Relaxed structures from a DFT study of Si at the coincidence interface of Mo(110) with Ta-terminated WC-type TaN(0001)

They can include metastable forms and reference structures, such as a clean host or a free molecule. Learned potentials proposed many of the starting structures, and made any amorphous part.

A periodic cell (Mo89N42SiTa56), relaxed in r2SCAN with the first 43 atoms held:
188
Lattice="0 7.7175 0 -13.6428 0 0 -0.8689 -1.413 24.5561" pbc="T T T"
Mo -1.758 2.197 0.004
N -2.921 0.584 20.647
N -0.978 2.755 20.648
N -3.889 3.339 20.65
N -1.952 5.534 20.647
N -7.773 -1.166 20.66
N -10.701 -0.664 20.681
N -13.643 -0.034 20.654
N -5.828 1.098 20.654
N -8.746 1.564 20.668
N -11.68 2.104 20.679
N -6.8 3.826 20.656
N -9.723 4.302 20.677
N -12.662 4.89 20.669
N -4.857 6.083 20.653
Ta -3.247 -0.994 22.13
Ta -6.16 -0.54 22.134
Ta -9.056 -0.163 22.14
Ta -11.999 0.39 22.127
Ta -1.297 1.133 22.113
Ta -4.219 1.757 22.135
Ta -7.124 2.152 22.134
Ta -10.029 2.562 22.143
Ta -12.984 3.204 22.12
Ta -2.275 3.939 22.121
Ta -5.192 4.478 22.135
Ta -8.088 4.849 22.136
Ta -11.01 5.319 22.138
Ta -13.963 6.031 22.116
Mo -5.319 0.777 24.472
Mo -13.533 0.854 24.507
Mo -8.064 0.914 24.455
Mo -10.793 0.975 24.521
Mo -3.522 3.332 24.538
Mo -14.448 3.413 24.513
Mo -6.231 3.389 24.458
Mo -11.696 3.512 24.545
Mo -8.98 3.528 24.464
Mo -4.416 5.9 24.501
Mo -12.614 6.034 24.532
Mo -7.147 6.01 24.453
Mo -1.721 5.962 24.546
Mo -9.89 6.125 24.488
Mo -8.101 1.015 2.147
Mo -5.387 0.985 2.141
Mo -6.291 3.568 2.135
Mo -7.198 6.153 2.142
Mo -13.56 0.988 2.217
Mo -10.834 1.019 2.189
Mo -2.657 0.969 2.183
Mo -3.573 3.544 2.168
Mo -0.826 3.548 2.207
Mo -11.748 3.586 2.201
Mo -9.009 3.592 2.165
Mo -12.656 6.146 2.221
Mo -4.479 6.123 2.157
Mo -1.742 6.114 2.191
Mo -9.919 6.167 2.173
Mo -12.649 2.287 4.422
Mo -9.917 2.299 4.407
Mo -7.205 2.292 4.392
Mo -4.481 2.275 4.389
Mo -1.753 2.277 4.407
Mo -2.659 4.845 4.407
Mo -13.565 4.857 4.416
Mo -10.825 4.865 4.416
Mo -8.106 4.868 4.395
Mo -5.392 4.854 4.388
Mo -11.735 7.435 4.416
Mo -9.014 7.442 4.41
Mo -6.299 7.432 4.389
Mo -3.573 7.417 4.393
Mo -0.838 7.43 4.415
Mo -13.557 1.004 6.633
Mo -5.39 0.993 6.639
Mo -2.649 0.994 6.64
Mo -11.739 3.582 6.648
Mo -6.297 3.569 6.644
Mo -3.574 3.568 6.627
Mo -0.826 3.572 6.635
Mo -7.203 6.147 6.65
Mo -4.482 6.138 6.629
Mo -1.748 6.145 6.629
Mo -12.646 6.152 6.637
Mo -10.828 1.014 6.652
Mo -8.111 1.01 6.655
Mo -9.032 3.589 6.674
Mo -9.92 6.16 6.653
Mo -3.56 -0.312 8.849
Mo -1.741 2.274 8.816
Mo -2.651 4.83 8.833
Mo -13.575 4.879 8.842
Mo -9.01 -0.255 8.902
Mo -6.293 -0.303 8.884
Mo -0.805 -0.304 8.856
Mo -11.733 -0.232 8.861
Mo -12.657 2.321 8.867
Mo -9.921 2.319 8.903
Mo -7.202 2.287 8.9
Mo -4.481 2.256 8.856
Mo -5.39 4.84 8.87
Mo -10.858 4.919 8.915
Mo -8.105 4.864 8.902
Mo -2.661 0.953 11.033
Mo -3.568 3.476 11.028
Mo -5.367 0.886 11.094
Mo -13.571 1.03 11.071
Mo -8.096 1.016 11.139
Mo -10.864 1.121 11.105
Mo -6.273 3.496 11.12
Mo -9.034 3.63 11.132
Mo -0.837 3.575 11.082
Mo -11.776 3.715 11.086
Mo -4.46 6.031 11.059
Mo -7.189 6.106 11.13
Mo -1.74 6.127 11.075
Si -12.582 6.273 11.053
Mo -9.915 6.252 11.113
Ta -10.03 2.569 13.449
Ta -11.022 5.306 13.417
Ta -13.941 5.97 13.421
Ta -6.166 -0.499 13.456
Ta -9.057 -0.129 13.453
Ta -11.986 0.357 13.455
Ta -1.3 1.076 13.478
Ta -4.222 1.762 13.458
Ta -7.13 2.198 13.458
Ta -12.989 3.129 13.476
Ta -2.278 3.902 13.472
Ta -5.194 4.506 13.453
Ta -8.098 4.882 13.455
Ta -3.249 6.707 13.46
N -10.695 -0.668 14.909
N -13.637 -0.066 14.912
N -2.926 0.573 14.942
N -5.829 1.111 14.939
N -8.746 1.577 14.931
N -11.674 2.079 14.906
N -0.977 2.729 14.938
N -3.891 3.34 14.941
N -6.802 3.842 14.937
N -9.731 4.315 14.909
N -12.656 4.854 14.906
N -1.936 5.521 14.926
N -4.858 6.089 14.937
N -7.773 6.567 14.934
Ta -9.083 -0.068 16.348
Ta -12.007 0.469 16.343
Ta -10.058 2.678 16.345
Ta -12.983 3.242 16.348
Ta -8.111 4.911 16.349
Ta -11.033 5.429 16.338
Ta -13.955 6.014 16.338
Ta -3.238 6.611 16.35
Ta -6.161 -0.568 16.352
Ta -1.291 1.073 16.351
Ta -4.215 1.654 16.353
Ta -7.136 2.173 16.353
Ta -2.265 3.847 16.352
Ta -5.188 4.406 16.352
N -10.707 -0.627 17.791
N -13.631 -0.047 17.788
N -2.913 0.545 17.793
N -5.835 1.084 17.796
N -8.758 1.591 17.796
N -11.681 2.134 17.792
N -0.964 2.728 17.792
N -3.888 3.304 17.794
N -6.808 3.826 17.796
N -9.734 4.339 17.793
N -12.657 4.903 17.788
N -1.936 5.499 17.79
N -4.861 6.056 17.794
N -7.783 6.566 17.796
Ta -3.24 -1.102 19.235
Ta -6.161 -0.573 19.239
Ta -9.084 -0.072 19.242
Ta -12.008 0.481 19.238
Ta -1.291 1.083 19.233
Ta -4.215 1.654 19.237
Ta -7.135 2.166 19.24
Ta -10.059 2.677 19.243
Ta -12.982 3.253 19.237
Ta -2.266 3.853 19.233
Ta -5.188 4.402 19.238
Ta -8.11 4.904 19.24
Ta -11.034 5.433 19.24
Ta -13.958 6.027 19.232

A periodic cell (Mo89N42SiTa56), relaxed in r2SCAN with the first 43 atoms held:
188
Lattice="0 7.7175 0 -13.6428 0 0 -0.8689 -1.413 24.5561" pbc="T T T"
Mo -1.758 2.197 0.004
N -2.921 0.584 20.647
N -0.978 2.755 20.648
N -3.889 3.339 20.65
N -1.952 5.534 20.647
N -7.773 -1.166 20.66
N -10.701 -0.664 20.681
N -13.643 -0.034 20.654
N -5.828 1.098 20.654
N -8.746 1.564 20.668
N -11.68 2.104 20.679
N -6.8 3.826 20.656
N -9.723 4.302 20.677
N -12.662 4.89 20.669
N -4.857 6.083 20.653
Ta -3.247 -0.994 22.13
Ta -6.16 -0.54 22.134
Ta -9.056 -0.163 22.14
Ta -11.999 0.39 22.127
Ta -1.297 1.133 22.113
Ta -4.219 1.757 22.135
Ta -7.124 2.152 22.134
Ta -10.029 2.562 22.143
Ta -12.984 3.204 22.12
Ta -2.275 3.939 22.121
Ta -5.192 4.478 22.135
Ta -8.088 4.849 22.136
Ta -11.01 5.319 22.138
Ta -13.963 6.031 22.116
Mo -5.319 0.777 24.472
Mo -13.533 0.854 24.507
Mo -8.064 0.914 24.455
Mo -10.793 0.975 24.521
Mo -3.522 3.332 24.538
Mo -14.448 3.413 24.513
Mo -6.231 3.389 24.458
Mo -11.696 3.512 24.545
Mo -8.98 3.528 24.464
Mo -4.416 5.9 24.501
Mo -12.614 6.034 24.532
Mo -7.147 6.01 24.453
Mo -1.721 5.962 24.546
Mo -9.89 6.125 24.488
Mo -5.382 0.973 2.141
Mo -6.29 3.558 2.139
Mo -7.193 6.142 2.137
Mo -13.559 0.975 2.221
Mo -10.833 1.008 2.183
Mo -8.099 1.004 2.15
Mo -2.658 0.957 2.18
Mo -3.568 3.533 2.173
Mo -0.826 3.536 2.204
Mo -11.746 3.572 2.205
Mo -9.005 3.581 2.161
Mo -12.652 6.132 2.216
Mo -4.479 6.111 2.155
Mo -1.738 6.103 2.193
Mo -9.916 6.153 2.175
Mo -12.644 2.262 4.415
Mo -9.913 2.272 4.408
Mo -7.196 2.27 4.388
Mo -4.478 2.255 4.39
Mo -1.743 2.254 4.415
Mo -13.561 4.835 4.415
Mo -10.82 4.842 4.412
Mo -8.103 4.845 4.402
Mo -5.385 4.834 4.389
Mo -2.658 4.823 4.402
Mo -11.73 7.409 4.421
Mo -9.006 7.423 4.399
Mo -6.295 7.413 4.389
Mo -3.565 7.395 4.396
Mo -0.837 7.403 4.41
Mo -13.546 0.966 6.636
Mo -10.821 0.976 6.649
Mo -5.382 0.961 6.639
Mo -2.655 0.962 6.628
Mo -11.729 3.547 6.639
Mo -6.289 3.537 6.646
Mo -3.565 3.534 6.628
Mo -0.825 3.539 6.63
Mo -9.003 3.551 6.648
Mo -12.638 6.116 6.633
Mo -7.197 6.118 6.65
Mo -4.474 6.103 6.634
Mo -1.728 6.106 6.643
Mo -8.118 0.979 6.669
Mo -9.911 6.123 6.651
Mo -0.821 -0.338 8.816
Mo -1.729 2.221 8.827
Mo -12.654 2.261 8.849
Mo -2.636 4.792 8.845
Mo -3.558 -0.358 8.852
Mo -11.733 -0.299 8.874
Mo -9.001 -0.304 8.902
Mo -6.286 -0.334 8.89
Mo -7.188 2.242 8.894
Mo -4.471 2.223 8.862
Mo -9.937 2.295 8.918
Mo -13.528 4.801 8.865
Mo -8.092 4.838 8.901
Mo -5.377 4.797 8.872
Mo -10.811 4.863 8.86
Mo -2.65 0.876 11.027
Mo -3.55 3.424 11.037
Mo -5.354 0.858 11.104
Mo -13.551 0.954 11.072
Mo -8.108 0.975 11.131
Mo -10.849 1.077 11.095
Mo -6.266 3.457 11.121
Mo -0.811 3.504 11.09
Si -11.645 3.64 11.051
Mo -8.987 3.6 11.119
Mo -4.453 5.98 11.071
Mo -12.641 6.124 11.065
Mo -7.171 6.081 11.135
Mo -1.733 6.068 11.056
Mo -9.942 6.188 11.114
Ta -9.071 -0.144 13.449
Ta -10.059 2.587 13.421
Ta -12.972 3.213 13.42
Ta -6.173 -0.504 13.456
Ta -12.017 0.381 13.47
Ta -1.313 1.132 13.474
Ta -4.232 1.778 13.453
Ta -7.141 2.181 13.454
Ta -2.283 3.942 13.466
Ta -5.205 4.507 13.454
Ta -8.1 4.883 13.452
Ta -11.022 5.339 13.452
Ta -13.98 6.028 13.484
Ta -3.26 6.729 13.463
N -10.708 -0.66 14.907
N -13.649 -0.031 14.936
N -2.928 0.595 14.94
N -5.837 1.116 14.936
N -8.766 1.588 14.911
N -11.69 2.108 14.904
N -0.968 2.764 14.924
N -3.895 3.351 14.938
N -6.808 3.843 14.933
N -9.73 4.318 14.91
N -12.669 4.895 14.912
N -1.961 5.539 14.944
N -4.866 6.097 14.94
N -7.782 6.57 14.931
Ta -9.091 -0.059 16.345
Ta -12.015 0.49 16.348
Ta -7.143 2.178 16.348
Ta -10.066 2.688 16.339
Ta -12.987 3.26 16.339
Ta -8.115 4.916 16.348
Ta -11.039 5.44 16.344
Ta -6.169 -0.561 16.352
Ta -1.296 1.093 16.352
Ta -4.221 1.665 16.352
Ta -2.27 3.861 16.351
Ta -5.195 4.412 16.351
Ta -13.965 6.035 16.354
Ta -3.248 6.626 16.354
N -10.711 -0.617 17.794
N -13.637 -0.032 17.794
N -2.918 0.555 17.794
N -5.839 1.089 17.794
N -8.763 1.598 17.792
N -11.686 2.147 17.79
N -0.966 2.741 17.791
N -3.892 3.312 17.794
N -6.813 3.83 17.794
N -9.737 4.345 17.793
N -12.661 4.911 17.791
N -1.943 5.508 17.794
N -4.866 6.062 17.795
N -7.788 6.571 17.794
Ta -3.243 -1.097 19.236
Ta -6.164 -0.57 19.238
Ta -9.086 -0.068 19.241
Ta -12.01 0.486 19.239
Ta -1.293 1.089 19.233
Ta -4.217 1.658 19.237
Ta -7.137 2.169 19.238
Ta -10.061 2.681 19.241
Ta -12.984 3.258 19.235
Ta -2.269 3.858 19.234
Ta -5.191 4.406 19.238
Ta -8.112 4.907 19.239
Ta -11.036 5.438 19.241
Ta -13.96 6.033 19.236

A periodic cell (Mo89N42SiTa56), relaxed in r2SCAN with the first 43 atoms held:
188
Lattice="0 7.7175 0 -13.6428 0 0 -0.8689 -1.413 24.5561" pbc="T T T"
Mo -1.758 2.197 0.004
N -2.921 0.584 20.647
N -0.978 2.755 20.648
N -3.889 3.339 20.65
N -1.952 5.534 20.647
N -7.773 -1.166 20.66
N -10.701 -0.664 20.681
N -13.643 -0.034 20.654
N -5.828 1.098 20.654
N -8.746 1.564 20.668
N -11.68 2.104 20.679
N -6.8 3.826 20.656
N -9.723 4.302 20.677
N -12.662 4.89 20.669
N -4.857 6.083 20.653
Ta -3.247 -0.994 22.13
Ta -6.16 -0.54 22.134
Ta -9.056 -0.163 22.14
Ta -11.999 0.39 22.127
Ta -1.297 1.133 22.113
Ta -4.219 1.757 22.135
Ta -7.124 2.152 22.134
Ta -10.029 2.562 22.143
Ta -12.984 3.204 22.12
Ta -2.275 3.939 22.121
Ta -5.192 4.478 22.135
Ta -8.088 4.849 22.136
Ta -11.01 5.319 22.138
Ta -13.963 6.031 22.116
Mo -5.319 0.777 24.472
Mo -13.533 0.854 24.507
Mo -8.064 0.914 24.455
Mo -10.793 0.975 24.521
Mo -3.522 3.332 24.538
Mo -14.448 3.413 24.513
Mo -6.231 3.389 24.458
Mo -11.696 3.512 24.545
Mo -8.98 3.528 24.464
Mo -4.416 5.9 24.501
Mo -12.614 6.034 24.532
Mo -7.147 6.01 24.453
Mo -1.721 5.962 24.546
Mo -9.89 6.125 24.488
Mo -8.096 0.996 2.147
Mo -5.382 0.966 2.143
Mo -6.285 3.55 2.133
Mo -7.191 6.134 2.139
Mo -2.653 0.949 2.185
Mo -13.559 0.965 2.217
Mo -10.83 0.997 2.186
Mo -3.569 3.523 2.171
Mo -0.822 3.527 2.206
Mo -11.742 3.561 2.2
Mo -9.002 3.571 2.162
Mo -12.652 6.122 2.22
Mo -9.915 6.145 2.168
Mo -4.474 6.102 2.154
Mo -1.739 6.093 2.189
Mo -12.641 2.244 4.413
Mo -4.472 2.24 4.39
Mo -1.743 2.237 4.41
Mo -9.909 2.255 4.405
Mo -7.194 2.251 4.395
Mo -13.561 4.813 4.41
Mo -10.815 4.821 4.417
Mo -8.095 4.83 4.39
Mo -5.383 4.819 4.389
Mo -2.651 4.806 4.403
Mo -11.726 7.39 4.412
Mo -9.002 7.401 4.4
Mo -6.286 7.394 4.384
Mo -3.563 7.38 4.395
Mo -0.827 7.386 4.419
Mo -13.546 0.94 6.631
Mo -10.813 0.949 6.64
Mo -8.089 0.948 6.641
Mo -5.376 0.935 6.64
Mo -2.649 0.939 6.628
Mo -11.723 3.519 6.634
Mo -8.996 3.52 6.648
Mo -6.283 3.515 6.644
Mo -3.558 3.506 6.632
Mo -0.806 3.508 6.646
Mo -12.627 6.086 6.637
Mo -9.905 6.092 6.647
Mo -4.466 6.078 6.633
Mo -1.736 6.083 6.63
Mo -7.204 6.093 6.664
Mo -0.811 -0.376 8.823
Mo -1.714 2.192 8.838
Mo -13.548 4.78 8.824
Mo -2.634 4.758 8.847
Mo -11.731 -0.352 8.853
Mo -6.273 -0.372 8.883
Mo -3.551 -0.383 8.855
Mo -9.017 -0.323 8.919
Mo -12.609 2.199 8.879
Mo -9.891 2.249 8.859
Mo -7.176 2.221 8.896
Mo -4.461 2.189 8.862
Mo -10.809 4.805 8.879
Mo -8.082 4.796 8.897
Mo -5.371 4.773 8.877
Mo -2.641 0.842 11.025
Si -10.719 1.008 11.049
Mo -3.545 3.381 11.045
Mo -1.729 6.015 11.048
Mo -5.347 0.822 11.107
Mo -13.527 0.892 11.094
Mo -8.061 0.95 11.122
Mo -6.248 3.437 11.127
Mo -11.714 3.522 11.065
Mo -9.022 3.537 11.122
Mo -0.802 3.476 11.083
Mo -7.184 6.042 11.129
Mo -4.442 5.957 11.079
Mo -12.613 6.081 11.054
Mo -9.917 6.154 11.103
Ta -9.094 -0.127 13.427
Ta -12.001 0.458 13.418
Ta -6.181 -0.518 13.453
Ta -1.313 1.164 13.471
Ta -4.239 1.783 13.453
Ta -7.142 2.18 13.453
Ta -10.057 2.61 13.452
Ta -13.014 3.26 13.493
Ta -2.296 3.96 13.468
Ta -5.211 4.507 13.455
Ta -8.111 4.867 13.451
Ta -11.042 5.356 13.463
Ta -13.985 6.068 13.473
Ta -3.265 6.748 13.457
N -10.723 -0.637 14.902
N -13.641 -0.002 14.921
N -2.93 0.605 14.939
N -5.842 1.117 14.933
N -8.761 1.588 14.915
N -11.7 2.14 14.912
N -0.993 2.778 14.947
N -3.902 3.359 14.941
N -6.815 3.846 14.932
N -9.739 4.322 14.912
N -12.676 4.923 14.933
N -1.961 5.559 14.939
N -4.872 6.103 14.937
N -7.799 6.579 14.915
Ta -6.175 -0.556 16.348
Ta -9.097 -0.052 16.34
Ta -12.017 0.504 16.34
Ta -7.147 2.183 16.348
Ta -10.07 2.696 16.346
Ta -8.122 4.923 16.346
Ta -11.045 5.457 16.348
Ta -1.3 1.104 16.352
Ta -4.226 1.671 16.351
Ta -12.994 3.276 16.357
Ta -2.279 3.874 16.355
Ta -5.201 4.42 16.351
Ta -13.968 6.052 16.353
Ta -3.252 6.636 16.352
N -10.716 -0.608 17.792
N -13.637 -0.022 17.792
N -2.922 0.562 17.794
N -5.843 1.092 17.793
N -8.766 1.602 17.792
N -11.689 2.153 17.794
N -0.972 2.749 17.795
N -3.897 3.317 17.794
N -6.817 3.834 17.793
N -9.74 4.352 17.794
N -12.665 4.924 17.797
N -1.947 5.518 17.794
N -4.87 6.067 17.793
N -7.792 6.577 17.791
Ta -3.246 -1.094 19.236
Ta -6.166 -0.568 19.237
Ta -9.088 -0.065 19.24
Ta -12.011 0.491 19.238
Ta -1.295 1.093 19.233
Ta -4.219 1.66 19.236
Ta -7.139 2.171 19.238
Ta -10.063 2.684 19.243
Ta -12.987 3.263 19.24
Ta -2.271 3.862 19.235
Ta -5.193 4.408 19.237
Ta -8.114 4.91 19.239
Ta -11.037 5.442 19.243
Ta -13.963 6.038 19.236

A periodic cell (Mo89N42SiTa56), relaxed in r2SCAN with the first 43 atoms held:
188
Lattice="0 7.7175 0 -13.6428 0 0 -0.8689 -1.413 24.5561" pbc="T T T"
Mo -1.758 2.197 0.004
N -2.921 0.584 20.647
N -0.978 2.755 20.648
N -3.889 3.339 20.65
N -1.952 5.534 20.647
N -7.773 -1.166 20.66
N -10.701 -0.664 20.681
N -13.643 -0.034 20.654
N -5.828 1.098 20.654
N -8.746 1.564 20.668
N -11.68 2.104 20.679
N -6.8 3.826 20.656
N -9.723 4.302 20.677
N -12.662 4.89 20.669
N -4.857 6.083 20.653
Ta -3.247 -0.994 22.13
Ta -6.16 -0.54 22.134
Ta -9.056 -0.163 22.14
Ta -11.999 0.39 22.127
Ta -1.297 1.133 22.113
Ta -4.219 1.757 22.135
Ta -7.124 2.152 22.134
Ta -10.029 2.562 22.143
Ta -12.984 3.204 22.12
Ta -2.275 3.939 22.121
Ta -5.192 4.478 22.135
Ta -8.088 4.849 22.136
Ta -11.01 5.319 22.138
Ta -13.963 6.031 22.116
Mo -5.319 0.777 24.472
Mo -13.533 0.854 24.507
Mo -8.064 0.914 24.455
Mo -10.793 0.975 24.521
Mo -3.522 3.332 24.538
Mo -14.448 3.413 24.513
Mo -6.231 3.389 24.458
Mo -11.696 3.512 24.545
Mo -8.98 3.528 24.464
Mo -4.416 5.9 24.501
Mo -12.614 6.034 24.532
Mo -7.147 6.01 24.453
Mo -1.721 5.962 24.546
Mo -9.89 6.125 24.488
Mo -5.387 0.997 2.143
Mo -6.295 3.581 2.135
Mo -7.2 6.163 2.139
Mo -13.563 1.002 2.222
Mo -10.837 1.033 2.188
Mo -8.106 1.027 2.153
Mo -2.66 0.98 2.181
Mo -11.749 3.598 2.207
Mo -9.011 3.603 2.161
Mo -3.572 3.556 2.171
Mo -0.827 3.562 2.204
Mo -4.483 6.135 2.153
Mo -1.742 6.127 2.193
Mo -12.658 6.161 2.218
Mo -9.923 6.178 2.177
Mo -9.018 -0.252 4.403
Mo -12.654 2.314 4.418
Mo -9.926 2.32 4.417
Mo -7.21 2.314 4.391
Mo -4.488 2.299 4.387
Mo -1.755 2.306 4.412
Mo -13.57 4.885 4.422
Mo -10.828 4.893 4.414
Mo -8.116 4.891 4.397
Mo -5.395 4.876 4.387
Mo -2.668 4.87 4.4
Mo -3.574 7.44 4.397
Mo -11.74 7.459 4.42
Mo -6.304 7.454 4.388
Mo -0.842 7.454 4.416
Mo -13.565 1.043 6.634
Mo -5.397 1.028 6.633
Mo -2.669 1.037 6.626
Mo -11.746 3.624 6.65
Mo -6.305 3.604 6.644
Mo -3.568 3.602 6.637
Mo -0.835 3.612 6.633
Mo -12.657 6.189 6.645
Mo -7.212 6.181 6.648
Mo -4.491 6.175 6.628
Mo -1.749 6.181 6.632
Mo -8.118 1.042 6.654
Mo -10.837 1.053 6.655
Mo -9.026 3.62 6.66
Mo -9.947 6.201 6.677
Mo -3.573 -0.271 8.84
Mo -0.852 -0.219 8.835
Mo -1.724 2.312 8.85
Mo -2.66 4.89 8.82
Mo -6.308 -0.254 8.88
Mo -11.779 -0.175 8.909
Mo -9.023 -0.227 8.905
Mo -7.209 2.319 8.895
Mo -4.485 2.308 8.852
Mo -12.657 2.389 8.862
Mo -9.93 2.372 8.9
Mo -13.58 4.942 8.856
Mo -10.843 4.944 8.901
Mo -8.119 4.913 8.908
Mo -5.402 4.878 8.861
Mo -3.584 3.561 11.023
Mo -4.484 6.089 11.041
Mo -5.372 0.936 11.083
Mo -8.115 1.044 11.135
Mo -2.668 1.027 11.05
Si -13.523 1.185 11.056
Mo -10.844 1.185 11.104
Mo -6.284 3.525 11.112
Mo -9.023 3.672 11.142
Mo -0.858 3.66 11.079
Mo -11.785 3.767 11.094
Mo -7.195 6.145 11.129
Mo -1.759 6.204 11.085
Mo -12.7 6.345 11.076
Mo -9.96 6.287 11.13
Ta -11.987 0.313 13.413
Ta -1.268 1.013 13.422
Ta -10.99 5.288 13.449
Ta -6.156 -0.494 13.455
Ta -9.055 -0.131 13.455
Ta -4.21 1.743 13.456
Ta -7.125 2.206 13.457
Ta -10.016 2.581 13.452
Ta -12.952 3.097 13.458
Ta -2.261 3.841 13.474
Ta -5.184 4.498 13.456
Ta -8.087 4.9 13.459
Ta -13.955 5.879 13.482
Ta -3.241 6.665 13.467
N -10.695 -0.673 14.905
N -13.624 -0.114 14.908
N -2.903 0.555 14.927
N -5.821 1.104 14.936
N -8.737 1.573 14.933
N -11.66 2.067 14.905
N -0.962 2.69 14.914
N -3.889 3.319 14.941
N -6.792 3.838 14.939
N -9.709 4.303 14.928
N -12.64 4.821 14.905
N -1.946 5.485 14.94
N -4.854 6.078 14.941
N -7.766 6.566 14.938
Ta -9.078 -0.074 16.349
Ta -12.001 0.455 16.335
Ta -1.28 1.05 16.337
Ta -4.206 1.639 16.35
Ta -10.05 2.667 16.348
Ta -12.975 3.217 16.343
Ta -11.025 5.417 16.344
Ta -13.951 5.994 16.348
Ta -6.155 -0.575 16.353
Ta -7.128 2.166 16.353
Ta -2.259 3.825 16.351
Ta -5.182 4.395 16.353
Ta -8.102 4.905 16.354
Ta -3.233 6.596 16.352
N -10.703 -0.634 17.791
N -13.627 -0.057 17.785
N -2.906 0.535 17.789
N -5.829 1.077 17.796
N -8.753 1.585 17.798
N -11.677 2.123 17.789
N -0.959 2.712 17.786
N -3.883 3.294 17.793
N -6.803 3.82 17.797
N -9.728 4.331 17.796
N -12.651 4.889 17.789
N -1.935 5.485 17.791
N -4.857 6.048 17.795
N -7.778 6.561 17.797
Ta -3.238 -1.107 19.235
Ta -6.159 -0.576 19.239
Ta -9.082 -0.075 19.242
Ta -12.006 0.475 19.236
Ta -1.288 1.076 19.229
Ta -4.212 1.649 19.236
Ta -7.132 2.163 19.24
Ta -10.057 2.673 19.244
Ta -12.98 3.246 19.235
Ta -2.264 3.846 19.233
Ta -5.185 4.398 19.238
Ta -8.107 4.901 19.241
Ta -11.032 5.428 19.242
Ta -13.955 6.021 19.234
